Relaxed surfaces of TiRbTe2 (R-3m)

Miller indices refer to the conventional cell with roughly a = 4.1 Å, c = 25.1 Å. A slab's termination, or an adsorbate's site, needn't be the most stable one. Unless it was free, the lattice is the bulk crystal's, which may come from another functional.

A (10-14) slab (4 Rb, 8 Te and 4 Ti atoms, net moment 4 μB), relaxed in r2SCAN+rVV10:
16
Lattice="4.1454 0 0 0 9.6596 0 0 0 25.7879" pbc="T T F"
Rb 2.073 2.96 7.822
Te 0 6.036 7.821
Te 0 0.042 8.423
Ti 2.073 7.772 8.661
Rb 0 4.71 11.114
Te 2.073 7.622 11.334
Ti 0 9.585 11.254
Te 2.073 1.848 11.555
Te 0 9.591 14.233
Ti 2.073 1.853 14.534
Te 0 3.817 14.453
Rb 2.073 6.728 14.674
Ti 0 3.667 17.127
Te 2.073 1.737 17.365
Te 2.073 5.403 17.967
Rb 0 8.479 17.966

A (11-23) slab (12 Rb, 24 Te and 12 Ti atoms, net moment 12 μB), relaxed in r2SCAN+rVV10:
48
Lattice="8.7248 0 0 1.9696 14.2244 0 0 0 27.9733" pbc="T T F"
Rb 8.439 12.14 6.491
Te 7.022 1.287 7.506
Te 7.867 9.321 8.417
Rb 3.7 1.992 9.086
Te 0.903 4.822 9.113
Te 2.153 11.865 9.141
Rb 4.394 9.076 9.382
Ti 9.603 14.118 9.541
Ti 8.574 7.171 9.758
Te 7.394 13.3 10.664
Te 6.3 6.386 10.794
Ti 8.716 10.686 10.905
Ti 7.885 4.155 11.21
Te 0.2 1.433 11.27
Te 1.408 8.315 11.57
Rb 3.225 5.324 11.797
Rb 4.25 12.71 11.902
Te 5.644 2.826 12.419
Te 6.507 9.963 12.562
Ti 6.773 0.293 13.017
Ti 7.791 7.499 12.969
Te 9.869 11.89 13.309
Te 8.962 4.904 13.534
Rb 2.394 2.032 13.828
Rb 3.376 9.25 14.146
Te 5.533 6.378 14.439
Te 6.596 13.616 14.664
Ti 6.705 3.783 15.004
Ti 7.723 10.989 14.956
Te 7.989 1.319 15.411
Te 8.851 8.456 15.555
Rb 3.491 12.797 16.072
Rb 2.545 5.958 16.176
Te 4.363 2.967 16.404
Te 5.57 9.848 16.704
Ti 6.61 7.127 16.764
Ti 5.78 0.596 17.068
Te 8.195 4.896 17.179
Te 9.071 12.207 17.309
Ti 5.922 4.111 18.215
Ti 6.862 11.389 18.432
Rb 1.377 2.206 18.591
Te 5.587 13.642 18.832
Te 4.867 6.46 18.861
Rb 2.071 9.29 18.887
Te 6.629 1.961 19.557
Te 7.473 9.995 20.467
Rb 8.025 13.367 21.483

A (1 0 -1 10) slab (5 Rb, 10 Te and 5 Ti atoms, net moment 5 μB), relaxed in r2SCAN+rVV10:
20
Lattice="4.1454 0 0 0 14.615 0 0 0 25.3239" pbc="T T F"
Rb 0 13.754 7.347
Te 0 10.427 8.123
Te 0 6.878 9.092
Ti 2.073 8.808 9.147
Te 2.073 13.459 10.058
Rb 2.073 4.097 10.15
Ti 0 11.598 10.745
Te 2.073 9.858 11.622
Te 0 1.725 11.942
Rb 0 7.225 12.662
Ti 2.073 14.532 12.662
Te 0 12.725 13.382
Te 2.073 4.592 13.702
Ti 0 2.852 14.578
Rb 2.073 10.352 15.174
Te 2.073 0.991 15.266
Ti 2.073 5.642 16.177
Te 0 7.572 16.232
Te 0 4.023 17.201
Rb 0 0.696 17.977
